Relaxed structures from a DFT study of O at the Σ7 (321)[-111] symmetric tilt grain boundary in bcc Mo

They can include metastable forms and reference structures, such as a clean host or a free molecule. Learned potentials proposed many of the starting structures, and made any amorphous part.

A slab (Mo150O), relaxed in r2SCAN with the first 20 atoms held:
151
Lattice="7.2764 6.8065 0 -6.3669 6.8065 0 0 0 37.22" pbc="T T F"
Mo 0.014 1.483 17.141
Mo -3.624 8.29 17.141
Mo -0.895 8.29 17.141
Mo 1.833 8.29 17.141
Mo 4.562 8.29 17.141
Mo -2.746 5.765 18.059
Mo -0.018 5.765 18.059
Mo 2.711 5.765 18.059
Mo 5.44 5.765 18.059
Mo 1.801 12.571 18.059
Mo -0.871 1.008 19.441
Mo -4.51 7.814 19.441
Mo -1.781 7.814 19.441
Mo 0.948 7.814 19.441
Mo 3.676 7.814 19.441
Mo -1.858 3.556 19.504
Mo 0.871 3.555 19.504
Mo 3.599 3.556 19.504
Mo -0.039 10.362 19.504
Mo 2.69 10.362 19.504
Mo -2.735 5.774 6.503
Mo -0.006 5.774 6.503
Mo 2.722 5.774 6.503
Mo 5.451 5.774 6.503
Mo 1.813 12.581 6.503
Mo -1.853 3.375 7.245
Mo 0.876 3.375 7.245
Mo 3.604 3.375 7.245
Mo -0.034 10.181 7.245
Mo 2.695 10.181 7.245
Mo -4.537 7.757 7.955
Mo -1.809 7.757 7.954
Mo 0.92 7.757 7.954
Mo 3.649 7.757 7.954
Mo 6.377 7.757 7.954
Mo -3.601 5.328 8.82
Mo -0.872 5.328 8.82
Mo 1.856 5.328 8.82
Mo 4.585 5.328 8.82
Mo 0.947 12.135 8.82
Mo -2.688 2.897 9.653
Mo 0.041 2.897 9.653
Mo 2.77 2.897 9.653
Mo -0.869 9.704 9.653
Mo 1.86 9.704 9.653
Mo -5.424 7.27 10.5
Mo -2.695 7.27 10.5
Mo 0.033 7.27 10.5
Mo 2.762 7.27 10.501
Mo 5.491 7.27 10.5
Mo -1.807 4.831 11.369
Mo 0.921 4.832 11.369
Mo 3.65 4.831 11.369
Mo 0.012 11.638 11.369
Mo 2.741 11.638 11.369
Mo -0.899 2.402 12.2
Mo 1.83 2.402 12.2
Mo -1.808 9.209 12.2
Mo 0.92 9.208 12.2
Mo 3.649 9.208 12.2
Mo -3.63 6.78 13.039
Mo -0.902 6.78 13.039
Mo 1.827 6.78 13.039
Mo 4.556 6.78 13.039
Mo 0.918 13.586 13.039
Mo -2.714 4.347 13.892
Mo 0.015 4.347 13.891
Mo 2.743 4.347 13.891
Mo -0.895 11.154 13.891
Mo 1.834 11.154 13.892
Mo 0.92 1.928 14.705
Mo -2.718 8.734 14.705
Mo 0.01 8.734 14.704
Mo 2.739 8.734 14.705
Mo 5.468 8.734 14.705
Mo -4.546 6.285 15.543
Mo -1.817 6.285 15.543
Mo 0.912 6.285 15.542
Mo 3.64 6.285 15.542
Mo 6.369 6.285 15.542
Mo -0.895 3.864 16.474
Mo 1.834 3.864 16.474
Mo -1.804 10.671 16.473
Mo 0.925 10.671 16.473
Mo 3.653 10.67 16.474
Mo -2.746 5.809 20.867
Mo -0.019 5.808 20.868
Mo 2.713 5.808 20.864
Mo 5.441 5.808 20.864
Mo 1.804 12.615 20.866
Mo 1.829 8.334 21.75
Mo 0.008 1.53 21.754
Mo -3.63 8.335 21.752
Mo -0.901 8.334 21.752
Mo 4.557 8.335 21.753
Mo -3.624 3.903 22.439
Mo -0.895 3.904 22.439
Mo 1.833 3.904 22.441
Mo -1.804 10.71 22.441
Mo 0.926 10.71 22.437
Mo -4.558 6.33 23.366
Mo -1.829 6.33 23.369
Mo 0.901 6.329 23.366
Mo 3.629 6.327 23.364
Mo 6.361 6.329 23.365
Mo -1.826 1.966 24.192
Mo 0.904 1.969 24.189
Mo -2.734 8.773 24.191
Mo 0 8.771 24.188
Mo 2.723 8.772 24.191
Mo -2.73 4.384 25.005
Mo -0.003 4.382 25.008
Mo 2.727 4.382 25.009
Mo -0.907 11.188 25.002
Mo 1.824 11.188 25.006
Mo 4.553 6.816 25.85
Mo -0.002 0.011 25.862
Mo -3.644 6.815 25.864
Mo -0.909 6.812 25.863
Mo 1.817 6.811 25.86
Mo -0.896 2.458 26.727
Mo 1.832 2.454 26.729
Mo -1.785 9.248 26.704
Mo 0.932 9.257 26.724
Mo 3.656 9.251 26.724
Mo -4.523 4.873 27.57
Mo -1.803 4.869 27.569
Mo 0.936 4.877 27.585
Mo 3.662 4.883 27.564
Mo 0.037 11.678 27.557
Mo -5.439 7.325 28.41
Mo -2.712 7.302 28.401
Mo 0.035 7.296 28.411
Mo 2.743 7.32 28.395
Mo 5.469 7.311 28.399
Mo 2.82 2.936 29.202
Mo -2.724 2.937 29.281
Mo -0.048 2.942 29.317
Mo -0.894 9.722 29.265
Mo 1.823 9.737 29.287
Mo 4.525 5.369 29.942
Mo -3.719 5.368 30.005
Mo -1.053 5.404 29.984
Mo 0.881 12.155 29.979
Mo 1.727 5.281 30.059
Mo -1.834 7.739 30.724
Mo 0.912 7.694 30.73
Mo 3.588 7.71 30.727
Mo 6.255 7.695 30.729
Mo -4.616 7.858 30.696
O 1.504 3.314 30.758

A slab (Mo150O), relaxed in r2SCAN with the first 20 atoms held:
151
Lattice="7.2764 6.8065 0 -6.3669 6.8065 0 0 0 37.22" pbc="T T F"
Mo 0.014 1.483 17.141
Mo -3.624 8.29 17.141
Mo -0.895 8.29 17.141
Mo 1.833 8.29 17.141
Mo 4.562 8.29 17.141
Mo -2.746 5.765 18.059
Mo -0.018 5.765 18.059
Mo 2.711 5.765 18.059
Mo 5.44 5.765 18.059
Mo 1.801 12.571 18.059
Mo -0.871 1.008 19.441
Mo -4.51 7.814 19.441
Mo -1.781 7.814 19.441
Mo 0.948 7.814 19.441
Mo 3.676 7.814 19.441
Mo -1.858 3.556 19.504
Mo 0.871 3.555 19.504
Mo 3.599 3.556 19.504
Mo -0.039 10.362 19.504
Mo 2.69 10.362 19.504
O 1.348 5.974 5.076
Mo -0.036 5.777 6.381
Mo 2.743 5.763 6.398
Mo -2.714 5.77 6.484
Mo 5.452 5.759 6.501
Mo 1.804 12.563 6.509
Mo 3.61 3.377 7.25
Mo -1.855 3.408 7.251
Mo 0.874 3.377 7.283
Mo -0.041 10.165 7.261
Mo 2.679 10.178 7.252
Mo 3.639 7.736 7.94
Mo -4.549 7.738 7.962
Mo -1.803 7.719 7.952
Mo 0.897 7.73 7.984
Mo 6.366 7.753 7.955
Mo -3.618 5.325 8.827
Mo 1.818 5.323 8.806
Mo 4.572 5.323 8.825
Mo 0.934 12.127 8.821
Mo -0.924 5.317 8.859
Mo 0.034 2.892 9.646
Mo 2.767 2.894 9.654
Mo -0.879 9.697 9.661
Mo 1.853 9.7 9.658
Mo 4.574 9.692 9.657
Mo -5.434 7.268 10.499
Mo -2.711 7.274 10.505
Mo 0.022 7.269 10.497
Mo 2.754 7.26 10.495
Mo 5.481 7.27 10.497
Mo -1.805 4.826 11.358
Mo 0.922 4.826 11.368
Mo 3.644 4.828 11.367
Mo 0.003 11.632 11.374
Mo 2.735 11.631 11.367
Mo -0.905 2.398 12.201
Mo 1.819 2.4 12.201
Mo -1.816 9.203 12.203
Mo 0.915 9.204 12.2
Mo 3.645 9.205 12.197
Mo -3.634 6.773 13.038
Mo -0.906 6.774 13.04
Mo 1.821 6.776 13.037
Mo 4.548 6.775 13.04
Mo 0.912 13.58 13.039
Mo -2.721 4.342 13.9
Mo 0.008 4.345 13.892
Mo 2.738 4.344 13.893
Mo -0.9 11.151 13.893
Mo 1.829 11.151 13.896
Mo 0.917 1.924 14.707
Mo -2.723 8.732 14.706
Mo 0.007 8.731 14.705
Mo 2.734 8.729 14.706
Mo 5.463 8.73 14.705
Mo -4.549 6.283 15.545
Mo -1.82 6.283 15.544
Mo 0.909 6.283 15.544
Mo 3.637 6.284 15.542
Mo 6.366 6.283 15.543
Mo -0.894 3.862 16.476
Mo 1.833 3.863 16.474
Mo -1.805 10.67 16.474
Mo 0.923 10.67 16.473
Mo 3.653 10.669 16.47
Mo -2.746 5.809 20.866
Mo -0.017 5.809 20.866
Mo 2.712 5.809 20.866
Mo 5.441 5.809 20.866
Mo 1.803 12.616 20.866
Mo 0.009 1.53 21.752
Mo -3.629 8.336 21.752
Mo -0.901 8.336 21.752
Mo 1.828 8.336 21.752
Mo 4.557 8.336 21.752
Mo -3.623 3.905 22.44
Mo -0.895 3.905 22.439
Mo 1.834 3.905 22.439
Mo -1.805 10.712 22.439
Mo 0.924 10.711 22.439
Mo -4.556 6.331 23.366
Mo -1.828 6.331 23.366
Mo 0.901 6.331 23.366
Mo 3.63 6.331 23.366
Mo 6.358 6.331 23.366
Mo -1.824 1.97 24.19
Mo 0.904 1.969 24.19
Mo -2.734 8.776 24.19
Mo -0.005 8.776 24.19
Mo 2.723 8.776 24.19
Mo -2.727 4.384 25.005
Mo 0.001 4.384 25.006
Mo 2.73 4.384 25.005
Mo -0.908 11.191 25.006
Mo 1.821 11.191 25.005
Mo 0 0.01 25.859
Mo -3.639 6.816 25.859
Mo -0.91 6.816 25.859
Mo 1.819 6.816 25.859
Mo 4.547 6.816 25.859
Mo -0.888 2.452 26.722
Mo 1.84 2.452 26.722
Mo -1.798 9.259 26.721
Mo 0.931 9.259 26.722
Mo 3.66 9.259 26.722
Mo -4.517 4.877 27.568
Mo -1.788 4.877 27.568
Mo 0.941 4.877 27.568
Mo 3.669 4.877 27.568
Mo 0.031 11.684 27.568
Mo -5.432 7.313 28.402
Mo -2.704 7.313 28.402
Mo 0.025 7.313 28.402
Mo 2.754 7.313 28.402
Mo 5.482 7.313 28.402
Mo -2.727 2.932 29.27
Mo 0.002 2.932 29.27
Mo 2.73 2.932 29.27
Mo -0.908 9.739 29.27
Mo 1.821 9.739 29.27
Mo -3.687 5.357 29.975
Mo -0.958 5.357 29.975
Mo 1.77 5.357 29.975
Mo 4.499 5.357 29.975
Mo 0.861 12.164 29.975
Mo -4.568 7.755 30.719
Mo -1.839 7.755 30.719
Mo 0.89 7.755 30.719
Mo 3.618 7.755 30.719
Mo 6.347 7.755 30.719
